Relaxed structures: Cmcm ZrSi2(021) on P-4m2 AlGaAs2(112) [zincblende (110)]

3 cells of ZrSi2(021) on 2 of AlGaAs2(112), with [3-12] along [20-1]; the film is strained by +2.3% and −3.1% in the plane and −0.1% along its normal. The learned potential PET-MAD placed the film on the substrate, for up to three pairs of terminations. DFT then relaxed up to 6 Å on each side of the interface, with the rest of the substrate held and the rest of the film rigid, and the same atoms of each slab alone.

The interface (22 Al, 44 As, 22 Ga, 48 Si and 24 Zr atoms), relaxed in r2SCAN+rVV10:
160
Lattice="5.6511 8.0066 0 -5.6511 8.0066 0 0 0 48" pbc="T T F"
As -1.579 5.956 7.039
As 4.072 5.956 7.039
As -1.607 9.968 7.03
As 4.044 9.968 7.03
Ga -0.419 3.949 7.715
Al -0.419 7.971 7.704
Al 5.232 7.971 7.704
Ga -0.419 11.956 7.715
Al -2.811 5.964 9.163
Al 2.84 5.964 9.163
Ga -2.812 9.955 9.188
Ga 2.84 9.955 9.188
As 1.424 3.96 9.288
As -4.234 7.957 9.274
As 1.417 7.957 9.274
As 1.424 11.967 9.288
As -1.446 5.951 11.236
As -1.446 13.958 11.236
Al -0.01 3.962 11.284
Ga -0.021 7.954 11.282
As -1.431 9.97 11.256
As 4.22 9.97 11.256
Al -0.01 11.969 11.284
Ga -0.021 15.961 11.282
As 1.413 3.95 13.262
Ga -2.825 5.953 13.264
Ga 2.825 5.953 13.264
As -4.238 7.957 13.266
As 1.413 7.957 13.266
Al -2.825 9.957 13.264
Al 2.826 9.957 13.264
As 1.413 11.956 13.262
Ga 0 3.959 15.266
As -1.413 5.963 15.268
Al 0 7.962 15.266
As -1.413 9.962 15.264
As 4.238 9.962 15.264
Ga 0 11.966 15.266
As -1.413 13.969 15.268
Al 0 15.969 15.266
As 1.413 3.969 17.27
Al -2.825 5.968 17.268
Al 2.825 5.968 17.268
As -4.238 7.968 17.265
As 1.413 7.968 17.265
Ga -2.825 9.971 17.268
Ga 2.825 9.971 17.268
As 1.413 11.975 17.27
Al 0 3.974 19.269
As -1.413 5.973 19.267
Ga 0 7.977 19.269
As -1.413 9.981 19.271
As 4.238 9.981 19.271
Al 0 11.98 19.269
As -1.413 13.98 19.267
Ga 0 15.984 19.269
As 1.413 3.979 21.269
Ga -2.825 5.983 21.271
Ga 2.825 5.983 21.271
As -4.238 7.987 21.273
As 1.413 7.987 21.273
Al -2.825 9.986 21.271
Al 2.825 9.986 21.271
As 1.413 11.986 21.269
Ga -0.042 3.995 23.232
Al -0.044 7.984 23.219
As -1.396 10.002 23.23
As -1.444 5.985 23.317
As 4.247 9.987 23.274
Ga 0.024 12.019 23.286
As -1.398 13.996 23.259
Al 0.02 15.979 23.299
As 1.47 8.014 25.109
Ga -2.907 10.002 25.142
As 1.386 3.971 25.186
Al 2.753 5.958 25.172
Ga 2.788 10.031 25.242
As -4.234 7.931 25.329
As 1.368 12.062 25.346
Al -2.728 5.982 25.431
As -1.347 10.087 27.01
Ga 0.21 8.186 27.134
As -1.763 2.616 27.324
As 3.823 6.135 27.339
Al -0.146 12.255 27.326
Al 0.378 3.845 27.4
As -0.978 6.066 27.354
Ga 0.391 15.319 27.513
Si -0.487 1.367 28.797
Si -2.635 9.297 28.807
Si 1.324 9.377 28.92
Si 3.156 4.889 29.346
Si 1.238 12.972 29.285
Si -0.687 4.945 29.508
Zr -4.364 7.638 30.033
Zr -0.717 7.595 29.983
Zr 3.196 7.572 29.964
Zr 1.243 3.06 30.128
Zr -0.617 10.992 30.126
Zr 3.124 10.992 30.116
Si 1.268 5.784 30.793
Si -0.594 13.717 30.811
Si -2.571 5.725 30.86
Si -0.651 1.072 31.166
Si 1.248 8.971 31.233
Si -2.495 9.136 31.19
Si -0.645 3.243 32.105
Si 1.248 11.23 32.096
Si -2.509 11.28 32.112
Si -0.639 6.556 32.523
Si 3.137 6.551 32.507
Si -4.417 6.549 32.563
Zr -4.412 9.244 33.167
Zr -0.639 9.227 33.168
Zr 3.129 9.217 33.158
Zr -2.53 4.66 33.441
Zr 1.246 4.68 33.427
Zr -0.63 12.672 33.445
Si -2.523 7.367 34.13
Si 1.245 7.367 34.13
Si 5.012 7.367 34.13
Si -0.639 2.663 34.472
Si -2.522 10.669 34.472
Si 1.245 10.669 34.472
Si -0.638 4.83 35.42
Si 3.129 4.83 35.42
Si 1.245 12.837 35.42
Si -4.406 8.133 35.762
Si -0.639 8.133 35.762
Si 3.128 8.133 35.762
Zr 1.243 2.804 36.426
Zr -0.641 10.81 36.426
Zr 3.127 10.81 36.426
Zr -2.522 6.277 36.702
Zr 1.245 6.277 36.702
Zr -0.638 14.283 36.702
Si -0.64 0.933 37.364
Si -2.524 8.939 37.364
Si 1.244 8.939 37.364
Si -0.64 4.203 37.799
Si -2.523 12.209 37.799
Si 1.244 12.209 37.799
Si -4.405 6.407 38.696
Si -0.638 6.407 38.696
Si 3.129 6.407 38.696
Si 1.246 1.784 39.086
Si -0.637 9.79 39.086
Si 3.13 9.79 39.086
Zr -2.523 4.487 39.78
Zr 1.244 4.487 39.78
Zr -0.64 12.493 39.78
Zr -2.521 7.892 39.971
Zr 1.246 7.892 39.971
Zr 5.014 7.892 39.971
Si -0.637 2.504 40.528
Si -2.521 10.51 40.528
Si 1.247 10.51 40.528
Si -0.637 6.197 41.026
Si 3.131 6.197 41.026
Si 1.247 14.203 41.026

The strained slab of Cmcm ZrSi2(021) alone (48 Si and 24 Zr atoms), relaxed in r2SCAN+rVV10:
72
Lattice="5.6511 8.0066 0 -5.6511 8.0066 0 0 0 25.6" pbc="T T F"
Si -0.646 1.363 6.723
Si -2.53 9.369 6.723
Si 1.238 9.369 6.723
Si -0.646 5.029 7.146
Si 3.121 5.029 7.146
Si 1.238 13.036 7.146
Zr -4.413 7.646 7.787
Zr -0.646 7.646 7.787
Zr 3.121 7.646 7.787
Zr 1.238 3.016 7.993
Zr -0.646 11.023 7.993
Zr 3.121 11.023 7.993
Si -2.53 5.734 8.63
Si 1.238 5.734 8.63
Si -0.646 13.74 8.63
Si -0.646 1.141 9.051
Si -2.53 9.148 9.051
Si 1.238 9.148 9.051
Si -0.646 3.333 9.948
Si -2.53 11.34 9.948
Si 1.238 11.34 9.948
Si -4.413 6.576 10.364
Si -0.646 6.576 10.364
Si 3.122 6.576 10.364
Zr -4.414 9.249 11.02
Zr -0.646 9.249 11.02
Zr 3.121 9.249 11.02
Zr -2.53 4.702 11.322
Zr 1.238 4.702 11.322
Zr -0.646 12.708 11.322
Si -2.53 7.389 11.987
Si 1.237 7.389 11.987
Si 5.005 7.389 11.987
Si -0.646 2.684 12.329
Si -2.53 10.691 12.329
Si 1.238 10.691 12.329
Si -0.646 4.852 13.277
Si 3.122 4.852 13.277
Si 1.238 12.858 13.277
Si -4.414 8.155 13.619
Si -0.646 8.155 13.619
Si 3.121 8.155 13.619
Zr 1.236 2.825 14.283
Zr -0.648 10.832 14.283
Zr 3.119 10.832 14.283
Zr -2.529 6.298 14.559
Zr 1.238 6.298 14.559
Zr -0.646 14.305 14.559
Si -0.647 0.955 15.221
Si -2.531 8.961 15.221
Si 1.236 8.961 15.221
Si -0.647 4.224 15.656
Si -2.531 12.231 15.656
Si 1.237 12.231 15.656
Si -4.413 6.428 16.553
Si -0.645 6.428 16.553
Si 3.122 6.428 16.553
Si 1.239 1.805 16.943
Si -0.645 9.812 16.943
Si 3.123 9.812 16.943
Zr -2.531 4.508 17.637
Zr 1.237 4.508 17.637
Zr -0.647 12.515 17.637
Zr -2.528 7.913 17.828
Zr 1.239 7.913 17.828
Zr 5.006 7.913 17.828
Si -0.644 2.525 18.385
Si -2.528 10.532 18.385
Si 1.24 10.532 18.385
Si -0.644 6.218 18.883
Si 3.123 6.218 18.883
Si 1.24 14.225 18.883
